Relaxed crystal structures

MgAl2GeP4 (Pc), relaxed in r2SCAN:
{"group": "Pn", "cell": {"a": 7.799, "b": 6.804, "c": 6.422, "beta": 90.04}, "sites": [["Ge", "2a", 0, 0.8359, 0], ["Al", "2a", 0.5027, 0.8418, -0.0016], ["Mg", "2a", 0.2496, 0.3357, -0.0009], ["Al", "2a", 0.7523, 0.3235, -0.0009], ["P", "2a", 0.0099, 0.8357, 0.364], ["P", "2a", 0.492, 0.8464, 0.3688], ["P", "2a", 0.2542, 0.3398, 0.3938], ["P", "2a", 0.7481, 0.3136, 0.3696]]}

MgAl2SiP4 (Pc), relaxed in r2SCAN:
{"group": "Pn", "cell": {"a": 7.721, "b": 6.757, "c": 6.368, "beta": 89.97}, "sites": [["Si", "2a", 0, 0.8344, 0], ["Al", "2a", 0.5026, 0.8446, -0.0008], ["Mg", "2a", 0.249, 0.3342, 0.0003], ["Al", "2a", 0.7523, 0.3229, 0.0002], ["P", "2a", 0.0099, 0.8343, 0.3547], ["P", "2a", 0.4916, 0.8561, 0.3729], ["P", "2a", 0.2599, 0.3369, 0.3979], ["P", "2a", 0.7426, 0.3113, 0.3738]]}

MgAl2SnP4 (I-4), relaxed in r2SCAN:
{"group": "I-4", "cell": {"a": 5.658, "c": 11.279}, "sites": [["Al", "2a", 0, 0, 0], ["Sn", "2b", 0, 0, 0.5], ["Al", "2c", 0, 0.5, 0.25], ["Mg", "2d", 0, 0.5, 0.75], ["P", "8g", 0.2277, 0.2499, 0.1262]]}

CsNa2P11 (R32), relaxed in r2SCAN:
{"group": "R32", "cell": {"a": 8.463, "c": 18.586}, "sites": [["Cs", "3b", 0, 0, 0.5], ["Na", "6c", 0, 0, 0.2591], ["P", "6c", 0, 0, 0.1007], ["P", "9d", 0.3501, 0, 0], ["P", "18f", 0.0867, -0.1833, 0.0487]]}

CsNa2P11 (P21), relaxed in r2SCAN:
{"group": "P2_1", "cell": {"a": 7.861, "b": 8.561, "c": 11.491, "beta": 94.7}, "sites": [["Cs", "2a", 0.2353, 0, 0.2533], ["Na", "2a", 0.2137, 0.4904, 0.0217], ["Na", "2a", 0.2408, 0.5016, 0.5408], ["P", "2a", 0.0468, 0.0126, 0.6422], ["P", "2a", 0.0414, 0.1467, 0.8098], ["P", "2a", 0.0799, 0.773, 0.8886], ["P", "2a", 0.127, 0.7728, 0.7046], ["P", "2a", 0.2019, -0.0053, 0.93], ["P", "2a", 0.2131, 0.3417, 0.7899], ["P", "2a", 0.2824, 0.1067, 0.57], ["P", "2a", 0.4081, 0.796, 0.712], ["P", "2a", 0.4303, 0.8989, 0.5418], ["P", "2a", 0.4208, 0.205, 0.7287], ["P", "2a", 0.4474, 0.9926, 0.8429]]}

Li2Mg3SnP4 (I-42m), relaxed in r2SCAN:
{"group": "I-42m", "cell": {"a": 5.925, "c": 11.904}, "sites": [["Sn", "2a", 0, 0, 0], ["Mg", "2b", 0, 0, 0.5], ["Mg", "4d", 0, 0.5, 0.25], ["Li", "4e", 0, 0, 0.2521], ["P", "8i", 0.244, 0.244, 0.1276]]}

Li2Mg3SnP4 (I-42m), relaxed in HSEsol:
{"group": "I-42m", "cell": {"a": 5.901, "c": 11.857}, "sites": [["Sn", "2a", 0, 0, 0], ["Mg", "2b", 0, 0, 0.5], ["Mg", "4d", 0, 0.5, 0.25], ["Li", "4c", 0, 0.5, 0], ["P", "8i", 0.2462, 0.2462, 0.1222]]}

Li2Mg3SnP4 (P-42m), relaxed in r2SCAN:
{"group": "P-42m", "cell": {"a": 5.933, "c": 5.974}, "sites": [["Sn", "1a", 0, 0, 0], ["Mg", "1d", 0.5, 0.5, 0], ["Mg", "2f", 0.5, 0, 0.5], ["Li", "2e", 0.5, 0, 0], ["P", "4n", 0.2488, 0.2488, 0.2437]]}

Li2Mg3SnP4 (P-3m1), relaxed in r2SCAN:
{"group": "P-3m1", "cell": {"a": 8.416, "c": 6.628}, "sites": [["Li", "1a", 0, 0, 0], ["Li", "3e", 0.5, 0, 0], ["Sn", "2d", "1/3", "2/3", 0.3568], ["Mg", "6i", 0.1667, 0.8333, 0.6537], ["P", "2d", "1/3", "2/3", 0.747], ["P", "6i", 0.1685, 0.8315, 0.242]]}
